Relaxed structures: amorphous Zn73Ge27 oxide

A learned potential made each cell by melting and quenching, and DFT then relaxed it at 0 K.

A cell of the glass, with its volume free (Ge12O56Zn32), relaxed in r2SCAN+rVV10:
100
Lattice="10.7685 0 0 0 10.7685 0 0 0 10.7685" pbc="T T T"
Zn 5.134 0.626 0.09
Zn 8.223 1.216 0.343
O 9.041 3.13 0.259
Zn 5.517 3.576 0.425
O 7.614 8.123 0.387
O 2.328 8.456 0.518
O 9.908 10.54 0.596
O 0.829 5.483 0.833
Zn 7.393 6.333 0.791
O 6.437 1.789 0.921
O 4.984 9.564 0.908
Zn 10.708 3.794 1.15
O 0.886 2.1 1.152
O 3.803 6.01 1.381
O 6.711 4.752 1.484
Zn 8.858 9.051 1.482
Zn 2.778 1.924 1.578
Zn 4.107 7.916 1.578
O 10.435 7.816 1.71
Ge 10.71 0.806 1.912
Ge 1.226 8.592 1.927
Zn 7.981 3.213 2.078
O 4.22 3.268 2.134
O 9.011 1.336 2.329
O 1.173 10.272 2.325
Ge 3.608 4.834 2.666
Zn 5.055 10.302 2.696
Zn 0.843 5.98 2.819
O 9.703 4.055 2.922
O 2.191 7.627 3.034
O 7.776 9.343 3.098
O 3.417 0.883 3.15
O 7.502 6.581 3.334
O 2.045 4.488 3.393
Zn 6.422 4.954 3.412
O 5.022 8.353 3.365
Zn 7.912 0.454 3.695
O 0.531 1.35 3.658
Zn 5.127 2.236 3.681
O 6.906 3.135 3.765
Ge 6.768 8.097 3.86
O 4.641 5.483 3.97
Zn 8.998 5.518 4.016
O 5.996 0.474 4.07
Ge 2.036 0.582 4.244
Zn 9.98 2.662 4.295
O 10.692 6.287 4.503
Zn 3.268 8.155 4.679
O 2.117 9.77 4.952
O 8.856 1.321 5.176
Zn 1.885 3.607 5.174
O 4.44 3.213 5.265
O 9.657 8.767 5.44
Zn 7.477 2.713 5.585
O 8.381 4.519 5.635
O 6.592 8.219 5.579
O 2.126 1.674 5.693
Ge 4.309 5.014 5.743
Zn 6.071 10.145 5.743
Ge 10.586 7.407 5.875
O 3.955 6.937 6.007
O 0.077 3.421 6.052
Zn 9.377 10.482 6.217
Zn 4.032 1.652 6.414
O 2.712 4.731 6.497
O 4.372 10.549 6.472
O 1.362 7.858 6.561
Ge 9.687 4.573 6.796
O 5.704 5.182 6.819
Zn 1.599 9.804 6.847
Zn 5.716 7.192 7.028
O 7.582 10.257 6.984
O 10.1 6.228 7.166
Zn 0.694 1.95 7.337
O 6.786 2.138 7.279
Zn 2.458 6.457 7.292
O 0.079 0.107 7.519
Zn 5.736 3.658 8.008
Ge 7.196 0.68 8.181
O 4.255 2.397 8.161
Zn 4.453 9.693 8.156
O 9.307 3.7 8.264
O 2.539 9.632 8.602
O 5.292 8.035 8.664
O 1.428 2.743 8.881
O 2.316 6.717 9.183
O 5.912 10.729 9.188
O 8.568 0.749 9.27
Zn 10.168 10.342 9.336
Ge 3.052 2.576 9.411
O 6.721 4.031 9.594
O 0.084 8.449 9.585
Ge 1.844 8.369 9.562
Ge 8.453 4.168 9.729
Zn 6.2 8.794 10.137
O 3.721 3.988 10.259
O 8.831 5.794 10.253
O 3.348 1.287 10.612
Zn 2.573 5.466 10.644
Zn 10.376 6.815 10.645

A cell of the glass, with its volume free (Ge12O56Zn32), relaxed in r2SCAN+rVV10:
100
Lattice="10.6989 0 0 0 10.6989 0 0 0 10.6989" pbc="T T T"
Zn 5.962 3.011 0.341
O 0.613 1.122 0.641
O 1.832 3.695 0.583
O 9.47 3.01 0.681
O 2.086 6.725 0.695
Ge 6.914 10.496 0.845
Zn 7.786 7.079 0.899
Zn 3.169 5.219 1.034
Zn 0.337 6.082 0.969
O 5.34 9.793 1.14
O 7.509 5.143 1.244
Ge 0.437 2.878 1.293
Ge 9.875 9.114 1.326
O 7.237 1.416 1.469
O 9.662 7.382 1.478
O 8.136 9.478 1.584
O 3.346 1.457 1.735
Zn 1.6 0.422 2.226
O 0.087 4.63 2.295
O 6.505 7.401 2.339
O 5.633 3.229 2.407
Zn 8.886 4.389 2.388
O 0.128 9.77 2.615
Zn 6.065 5.229 2.652
Zn 5.007 8.756 2.703
O 4.117 5.602 2.774
O 0.598 2.117 2.917
Ge 4.219 2.218 3.049
Ge 7.015 1.898 3.196
O 8.137 3.219 3.639
O 3.324 8.108 3.609
O 5.455 1.188 3.836
Zn 1.199 4.207 3.886
O 2.479 0.086 3.985
Ge 7.187 7.618 3.988
O 8.043 0.79 4.211
Zn 9.726 1.894 4.179
O 3.241 3.054 4.236
Ge 3.45 6.364 4.194
O 6.969 5.917 4.426
O 6.007 8.856 4.401
Zn 10.178 9.501 4.437
O 8.748 8.149 4.624
O 1.92 5.754 4.791
Ge 2.56 9.253 4.793
Zn 1.692 1.629 5.028
O 0.326 3.112 5.191
O 1.041 8.563 5.309
O 10.608 0.438 5.526
O 4.31 6.361 5.728
Zn 7.243 1.516 5.886
Zn 5.965 5.326 5.969
Zn 5.649 9.643 6.08
Zn 4.293 2.877 6.188
O 6.168 3.35 6.17
O 3.612 9.388 6.201
Zn 9.911 3.571 6.546
O 2.749 1.805 6.624
Zn 8.544 8.093 6.552
O 5.897 0.634 6.844
Zn 2.419 5.711 6.805
O 8.842 1.949 6.932
O 6.655 8.104 7.118
Ge 9.993 0.528 7.23
Zn 0.837 8.447 7.252
O 8.924 9.831 7.399
O 8.839 4.79 7.504
O 3.518 4.252 7.561
O 9.991 7.303 7.607
Zn 3.023 0.265 7.683
O 0.818 4.68 7.671
Zn 7.212 3.638 7.8
Zn 3.838 8.272 7.851
O 0.974 10.269 7.948
Zn 2.009 3.069 8.038
O 6.295 5.463 7.997
O 2.162 7.31 8.108
Ge 10.168 5.683 8.261
Ge 6.381 7.144 8.571
Zn 5.797 0.621 8.699
O 4.294 9.946 8.73
O 10.196 1.214 8.935
Zn 4.502 5.095 8.955
O 2.213 1.541 9.245
O 4.736 7.133 9.204
Zn 8.659 9.232 9.208
O 7.365 3.109 9.624
O 7.608 7.642 9.731
Ge 0.92 0.282 9.766
O 7.448 0.04 9.865
O 9.977 5.623 9.991
Zn 2.199 7.937 10.005
Zn 8.702 1.718 10.058
O 5.002 1.481 10.218
O 10.241 9.536 10.335
Zn 8.5 4.473 10.378
O 2.137 9.798 10.547
Zn 3.282 2.5 10.637
Zn 3.942 10.524 10.625
O 4.448 4.25 10.654

A cell of the glass, with its volume free (Ge12O57Zn33), relaxed in r2SCAN+rVV10:
102
Lattice="10.7506 0 0 0 10.7506 0 0 0 10.7506" pbc="T T T"
Zn 0.786 4.41 0.114
O 7.389 6.502 0.156
Zn 5.434 7.075 0.242
Zn 10.322 7.804 0.225
Zn 6.189 2.192 0.451
Ge 9.371 0.81 0.68
Zn 4.177 9.909 0.683
O 3.082 8.088 0.767
O 2.542 3.697 0.873
O 8.445 10.078 0.902
O 4.963 5.317 0.961
O 6.028 8.79 1.128
O 8.273 2.03 1.388
Zn 1.466 10.34 1.376
O 10.22 4.289 1.547
O 0.084 0.956 1.622
O 9.554 7.201 1.841
O 5.303 2.593 2.058
Zn 7.754 6.563 2.122
Ge 8.863 3.457 2.277
O 1.693 5.972 2.32
Ge 2.327 7.601 2.297
O 3.2 10.697 2.251
O 7.588 4.617 2.446
O 1.002 8.777 2.536
Zn 2.7 4.294 2.749
Zn 5.706 4.342 2.672
Zn 10.557 5.781 2.863
Zn 4.338 1.332 3.015
Zn 6.533 9.072 3.13
Zn 9.975 8.484 3.295
Zn 0.242 1.604 3.462
O 6.476 7.155 3.49
O 3.507 7.825 3.556
O 1.685 2.891 3.783
O 9.555 2.947 3.794
O 4.244 4.778 3.843
O 8.376 9.444 3.858
O 5.444 10.393 3.892
Zn 3.602 9.71 3.966
Zn 4.753 6.592 4.446
O 9.452 6.913 4.485
O 10.537 0.148 4.718
O 0.464 5.172 4.791
O 4.27 1.845 4.929
O 7.863 1.268 5.087
Zn 7.573 6.939 5.141
Ge 8.831 10.565 5.124
Zn 5.997 0.991 5.208
Ge 1.209 3.647 5.303
O 6.939 5.099 5.443
Zn 4.328 3.722 5.466
Zn 8.945 2.833 5.605
O 2.759 9.849 5.705
O 0.794 7.985 5.784
Ge 10.592 6.507 5.854
Zn 0.843 9.938 6.019
O 0.096 2.66 6.257
O 2.582 3.913 6.315
O 4.085 6.744 6.262
Zn 3.606 0.643 6.394
Zn 2.642 7.924 6.458
O 6.731 8.005 6.661
O 8.739 9.966 6.779
Ge 6.857 4.439 7.024
O 5.546 0.55 7.14
O 9.292 6.231 7.059
O 5.321 3.625 7.157
O 8.171 3.281 7.286
Zn 6.703 9.858 7.325
O 0.915 5.851 7.433
Zn 5.183 7.228 7.701
Zn 1.037 1.896 7.768
O 0.581 10.666 7.921
O 2.957 1.53 7.958
Zn 8.036 7.581 7.982
Zn 2.234 4.513 8.089
Zn 4.919 2.054 8.229
O 6.881 5.687 8.358
O 2.184 8.444 8.421
Ge 10.426 6.191 8.672
Zn 9.47 10.067 8.662
Zn 8.916 2.837 9.006
O 9.618 7.754 9.073
O 7.546 9.435 9.12
Ge 1.55 9.847 9.21
O 1.165 3.193 9.283
O 9.383 4.85 9.432
O 3.414 5.323 9.363
O 4.827 7.89 9.401
O 9.416 1.132 9.69
Zn 2.896 7.193 9.746
Ge 7.652 5.135 9.907
Zn 2.62 1.963 9.967
O 4.493 2.774 10.021
O 7.259 3.448 10.069
O 0.776 6.285 10.144
O 2.597 0.037 10.315
O 0.286 9.57 10.445
O 5.759 0.352 10.641
Ge 3.943 4.32 10.708
Ge 6.934 9.803 10.725

A cell of the glass, with its volume free (Ge12O56Zn32), relaxed in r2SCAN+rVV10:
100
Lattice="10.7159 0 0 0 10.7159 0 0 0 10.7159" pbc="T T T"
O 2.549 10.037 0.25
Zn 4.93 1.877 0.38
O 4.314 6.21 0.382
O 6.215 3.328 0.493
Zn 10.015 6.086 0.588
Zn 7.403 7.886 0.564
Zn 10.623 8.789 0.61
O 1.01 2.205 0.725
O 7.441 9.963 0.794
Ge 2.468 3.125 1
O 0.952 7.105 0.973
Zn 4.189 9.541 1.141
Zn 9.064 0.461 1.203
O 9.337 4.431 1.176
O 9.143 7.693 1.316
Zn 7.825 2.988 1.545
Zn 1.628 0.455 1.564
O 3.548 1.924 1.746
O 2.298 4.691 1.696
O 10.596 10.264 1.865
Ge 4.751 6.698 2.012
O 6.362 7.297 2.106
O 3.454 7.805 2.494
O 8.047 1.366 2.687
O 4.955 10.335 2.698
Zn 6.821 10.58 2.666
Zn 1.532 7.228 2.787
O 4.769 5.207 2.991
Zn 9.138 4.965 3.068
Zn 9.531 8.156 3.121
O 7.445 3.946 3.264
O 2.362 10.642 3.377
Zn 3.854 1.233 3.625
Zn 2.974 4.752 3.602
O 7.949 9.23 3.761
O 10.154 3.477 3.852
Zn 0.582 10.337 3.908
Ge 5.921 4.226 4
Zn 7.037 7.358 3.961
O 0.505 8.356 4.031
O 8.78 6.537 4.131
Zn 3.86 9.242 4.051
O 1.212 5.74 4.216
O 4.923 2.82 4.278
Zn 8.747 2.154 4.367
O 2.246 3.152 4.546
O 5.358 7.75 4.676
O 9.845 0.417 4.844
Ge 0.77 4.076 4.779
Ge 8.471 10.135 5.207
O 7.169 0.619 5.35
O 4.251 0.244 5.486
O 6.201 5.132 5.474
Zn 1.29 7.369 5.589
O 3.531 5.348 5.675
O 3.077 8.105 5.685
Zn 3.894 3.343 5.943
Ge 4.455 6.81 5.872
Zn 9.181 6.825 5.959
O 8.547 2.895 6.288
Ge 5.707 0.778 6.365
O 8.639 8.904 6.438
O 0.279 4.25 6.468
Zn 6.893 3.87 6.783
O 5.545 2.412 6.951
O 0.05 7.144 7.036
Zn 3.944 9.412 6.987
Ge 9.999 2.93 7.278
O 7.786 6.526 7.273
O 0.053 1.401 7.431
O 5.069 7.567 7.374
Zn 6.88 8.408 7.373
O 2.769 2.962 7.491
O 5.787 10.147 7.514
Zn 1.881 1.281 7.692
O 2.601 10.297 8.079
Zn 0.292 5.569 8.192
Zn 9.703 8.487 8.269
O 4.536 5.09 8.621
O 7.299 4.196 8.675
O 9.983 3.841 8.783
Ge 3.133 4.092 8.77
Ge 7.972 5.833 8.865
O 7.815 9.071 9.028
O 1.741 5.002 9.347
Zn 4.707 7.253 9.283
O 2.741 7.714 9.251
O 9.548 6.47 9.391
Ge 2.057 9.3 9.435
O 0.283 9.268 9.482
Zn 7.311 2.509 9.625
O 6.031 0.995 9.764
Ge 6.616 10.058 9.895
O 6.779 6.499 9.987
O 3.44 3.047 10.192
Zn 5.618 4.841 10.274
O 5.247 8.97 10.283
Zn 10.231 3.134 10.598
O 8.773 1.874 10.663
Zn 2.357 6.294 10.702

A cell of the glass, with its volume free (Ge12O57Zn33), relaxed in r2SCAN+rVV10:
102
Lattice="10.7227 0 0 0 10.7227 0 0 0 10.7227" pbc="T T T"
Ge 9.977 0.185 0.067
Ge 8.488 2.813 0.25
Zn 4.224 6.864 0.178
O 1.764 2.618 0.443
O 4.597 2.995 0.421
O 10.538 5.443 0.565
O 3.141 5.174 0.668
O 9.843 1.799 0.781
Zn 2.177 9.376 0.849
O 3.868 10.61 0.775
Zn 1.503 6.316 1.191
Ge 9.685 8.243 1.447
O 7.988 3.951 1.496
O 9.399 10.041 1.557
Zn 4.548 1.463 1.659
O 3.68 7.995 1.707
O 6.723 9.024 1.685
O 0.686 8.081 1.764
Zn 4.873 9.457 2.009
O 1.389 0.21 2.11
Ge 1.567 1.946 2.125
Zn 9.29 5.254 2.07
Zn 7.595 10.696 2.218
Zn 3.614 4.36 2.433
O 6.257 1.405 2.499
O 8.791 7.162 2.516
O 3.164 2.419 2.837
Zn 6.822 3.191 2.869
O 2.207 5.553 3.083
O 0.399 2.678 3.201
Zn 7.029 7.827 3.204
Zn 3.484 7.022 3.3
O 5.148 4.016 3.616
Zn 1.034 9.859 3.633
O 5.496 6.693 3.752
O 4.952 10.129 3.831
Zn 9.536 1.81 3.927
O 9.941 5.152 3.902
O 8.171 0.4 4.056
O 8.197 3.181 4.246
Zn 1.097 4.454 4.373
O 10.413 8.914 4.417
Zn 6.271 0.787 4.467
Zn 10.46 7.061 4.476
Zn 3.721 2.834 4.848
Ge 5.506 5.313 4.806
O 3.067 8.093 4.83
O 2.387 10.719 4.823
O 7.371 8.572 4.915
Ge 3.791 9.671 5.053
Ge 8.733 4.618 5.176
Zn 9.057 9.935 5.334
O 1.996 3.243 5.616
O 5.26 1.982 5.682
O 6.941 4.796 5.687
O 1.013 6.08 5.655
O 10.209 1.101 5.759
Zn 1.439 1.327 5.833
O 4.178 5.202 5.941
O 8.968 6.394 5.868
Zn 2.751 6.627 6.059
Ge 7.791 7.682 6.341
O 9.59 3.829 6.521
O 4.668 9.835 6.548
Zn 6.52 3.03 6.814
Ge 9.553 2.122 7.11
O 8.746 8.941 7.106
Zn 4.307 0.971 7.154
Zn 10.647 6.266 7.23
O 7.869 1.7 7.346
O 6.458 7.046 7.274
O 2.494 1.433 7.488
Zn 1.608 3.348 7.687
Zn 5.208 8.449 7.822
O 3.525 7.096 7.855
Zn 4.398 5.203 7.956
O 0.654 8.005 8.047
O 0.089 2.023 8.304
O 6.058 4.226 8.324
O 0.721 4.962 8.561
O 5.358 1.191 8.706
O 9.051 6.255 8.662
Ge 2.255 8.067 8.741
Zn 7.237 0.389 8.844
Zn 1.525 0.491 8.775
O 3.2 3.874 8.806
Zn 7.113 5.833 8.814
Zn 9.63 8.634 8.818
O 2.963 9.672 8.765
O 6.166 9.396 9.248
O 9.038 10.528 9.38
Zn 5.805 2.824 9.638
O 8.905 3.79 9.587
Ge 10.06 5.128 9.611
Zn 4.568 10.452 9.738
O 5.943 6.619 10.196
O 0.825 10.316 10.297
O 2.339 7.513 10.384
O 7.222 1.744 10.509
Ge 3.075 3.631 10.518
O 8.988 7.991 10.583
Zn 6.984 8.231 10.593

A cell of the glass, with its volume free (Ge12O56Zn32), relaxed in r2SCAN+rVV10:
100
Lattice="10.7364 0 0 0 10.7364 0 0 0 10.7364" pbc="T T T"
Zn 6.228 3.214 0.019
Zn 7.724 0.571 0.058
O 10.438 5.776 0.064
O 1.245 1.831 0.404
O 2.175 4.884 0.428
O 3.803 10.332 0.413
O 5.028 7.961 0.517
O 9.506 0.786 0.61
Zn 9.223 7.168 0.565
Ge 3.368 8.607 0.636
Ge 3.864 4.75 0.709
O 7.649 6.091 1.011
Zn 10.499 9.887 0.965
O 9.867 3.44 1.111
O 4.27 3.11 1.218
Zn 2.73 2.08 1.714
Zn 0.642 4.679 1.705
Ge 10.488 1.864 1.776
O 6.872 3.223 1.845
Zn 6.039 6.856 1.77
O 6.969 0.033 1.864
Zn 5.123 10.632 1.916
O 9.626 8.493 1.964
Zn 8.311 4.538 2.116
O 4.421 5.665 2.153
O 2.704 8.498 2.281
O 0.49 0.262 2.497
O 1.212 2.835 2.781
Zn 8.01 9.383 2.814
O 3.691 0.725 2.887
Zn 7.319 1.66 2.947
Zn 5.43 4.013 2.99
O 1.288 6.244 3.121
O 6.457 8.217 3.074
Zn 2.222 10.278 3.094
O 9.248 1.838 3.204
Zn 0.23 8.089 3.284
O 9.834 4.687 3.396
Zn 3.191 6.779 3.369
O 6.958 5.076 3.7
Zn 10.189 0.293 4.286
Ge 0.167 5.641 4.402
Zn 4.528 1.418 4.511
O 4.303 3.482 4.488
O 1.058 9.501 4.48
O 6.396 1.333 4.599
O 8.684 9.847 4.603
Zn 1.527 2.616 4.738
Zn 9.457 3.132 4.67
O 4.564 6.789 4.715
Ge 5.91 7.875 4.7
O 10.122 7.13 4.84
Ge 7.308 5.335 5.361
O 10.624 1.771 5.536
O 0.932 4.472 5.459
O 5.608 9.411 5.48
O 2.845 1.386 5.604
O 7.285 7.095 5.617
O 2.159 7.34 5.724
Zn 7.283 0.033 5.759
Zn 9.012 8.362 5.924
O 8.743 4.502 5.96
Ge 1.432 8.926 6.097
Ge 4.619 3.852 6.172
O 6.178 4.589 6.538
O 3.27 4.733 6.827
O 7.935 1.663 7.049
O 10.714 8.769 7.004
Zn 4.516 9.023 6.991
O 2.641 9.858 6.978
Ge 2.82 6.398 7.072
O 4.643 2.412 7.21
Ge 3.348 0.947 7.254
Zn 9.905 1.58 7.323
Zn 0.544 4.541 7.346
O 7.941 9.357 7.255
Zn 8.134 3.585 7.633
O 4.151 7.31 7.713
O 4.822 0.028 7.853
Zn 6.288 1.555 7.973
O 1.405 6.088 8.085
O 10.158 3.404 8.26
O 10.606 0.492 8.665
O 2.531 1.423 8.738
O 6.713 7.169 8.804
Ge 7.659 8.654 8.828
Zn 10.662 9.238 8.836
O 7.734 3.967 9.488
Zn 4.781 7.018 9.515
Ge 1.224 0.776 9.742
O 9.198 8.303 9.662
Zn 5.108 10.622 9.802
O 6.207 1.533 9.91
Zn 7.125 5.692 9.904
O 6.866 9.78 9.878
Zn 9.704 4.021 10.037
Zn 1.343 6.32 10.035
O 2.74 7.602 10.103
O 5.037 5.087 10.161
O 1.174 9.806 10.344
